Relaxed structures: Fm-3m NaI(100) on F-43m YNiBi(100)

2 cells of NaI(100) on 2 of YNiBi(100), with [010] along [001]; the film is strained by +0.7% and +0.7% in the plane and −0.1% along its normal. The learned potential PET-MAD placed the film on the substrate, for up to three pairs of terminations. DFT then relaxed up to 6 Å on each side of the interface, with the rest of the substrate held and the rest of the film rigid, and the same atoms of each slab alone.

The interface (14 Bi, 12 I, 12 Na, 14 Ni and 14 Y atoms), relaxed in r2SCAN+rVV10:
66
Lattice="4.5449 4.5449 0 -4.5449 4.5449 0 0 0 53.76" pbc="T T F"
Ni -2.271 4.554 7.08
Bi 2.27 2.324 8.163
Bi 2.271 6.78 8.166
Y 0.021 4.552 8.307
Y 4.52 4.551 8.307
Ni 0.002 2.277 9.852
Ni 0.002 6.823 9.854
Y -2.274 2.275 11.437
Y -2.272 6.816 11.435
Bi -0.002 0.004 11.474
Bi -0.001 4.547 11.474
Ni -2.273 4.545 13.059
Ni 2.272 4.545 13.059
Y 0 0 14.666
Bi -2.272 2.272 14.666
Bi 2.272 2.272 14.666
Y 0 4.545 14.666
Ni 0 2.272 16.273
Ni 0 6.817 16.273
Bi 0 0 17.88
Y -2.272 2.272 17.88
Y 2.272 2.272 17.88
Bi 0 4.545 17.88
Ni -2.273 4.545 19.487
Ni 2.272 4.545 19.487
Y 0 0 21.094
Bi -2.272 2.272 21.094
Bi 2.272 2.272 21.094
Y 0 4.545 21.094
Ni 0 2.272 22.7
Ni 0 6.817 22.7
Y -2.261 2.272 24.31
Y 2.259 2.272 24.31
Bi -0.001 4.555 24.297
Bi -0.001 9.079 24.297
Ni -2.274 4.544 25.899
Ni 2.271 4.544 25.899
Bi 2.272 2.271 27.535
Y -0.002 4.575 27.491
Bi 2.268 6.816 27.535
Y -0.002 9.057 27.491
Ni -0.003 2.271 28.923
I -0.005 0.173 30.735
I -0.004 4.369 30.736
Na -2.073 6.815 30.697
Na 2.064 6.816 30.696
Na -0.013 0.038 33.935
Na -0.013 4.502 33.935
I -2.249 6.815 33.905
I 2.223 6.816 33.905
Na 2.26 2.27 37.108
I -0.013 4.543 37.108
I 4.532 4.542 37.108
Na 2.26 6.815 37.108
I 2.26 2.27 40.297
Na -0.013 4.543 40.297
Na 4.532 4.542 40.297
I 2.26 6.815 40.297
I -0.01 4.543 43.447
I 4.535 4.543 43.447
Na -2.272 2.275 43.511
Na 2.273 2.275 43.511
Na -0.005 4.542 46.543
Na 4.54 4.542 46.543
I 2.266 2.269 46.712
I 2.265 6.814 46.712

The strained slab of Fm-3m NaI(100) alone (12 I and 12 Na atoms), relaxed in r2SCAN+rVV10:
24
Lattice="4.5449 4.5449 0 -4.5449 4.5449 0 0 0 30.24" pbc="T T F"
I -0.021 4.541 7.111
I 4.524 4.541 7.111
Na 2.253 2.268 7.28
Na 2.253 6.812 7.28
Na -0.022 4.542 10.313
Na 4.523 4.542 10.313
I 2.249 2.271 10.376
I 2.249 6.816 10.376
Na 2.248 2.271 13.526
I -0.024 4.543 13.526
I 4.52 4.543 13.526
Na 2.248 6.816 13.526
I 2.248 2.271 16.714
Na -0.024 4.543 16.714
Na 4.52 4.543 16.714
I 2.248 6.816 16.714
Na 2.261 2.276 19.929
I -0.022 4.544 19.864
I 4.523 4.544 19.864
Na 2.261 6.821 19.929
Na -0.017 4.543 22.96
Na 4.528 4.543 22.96
I 2.254 2.269 23.129
I 2.254 6.814 23.129
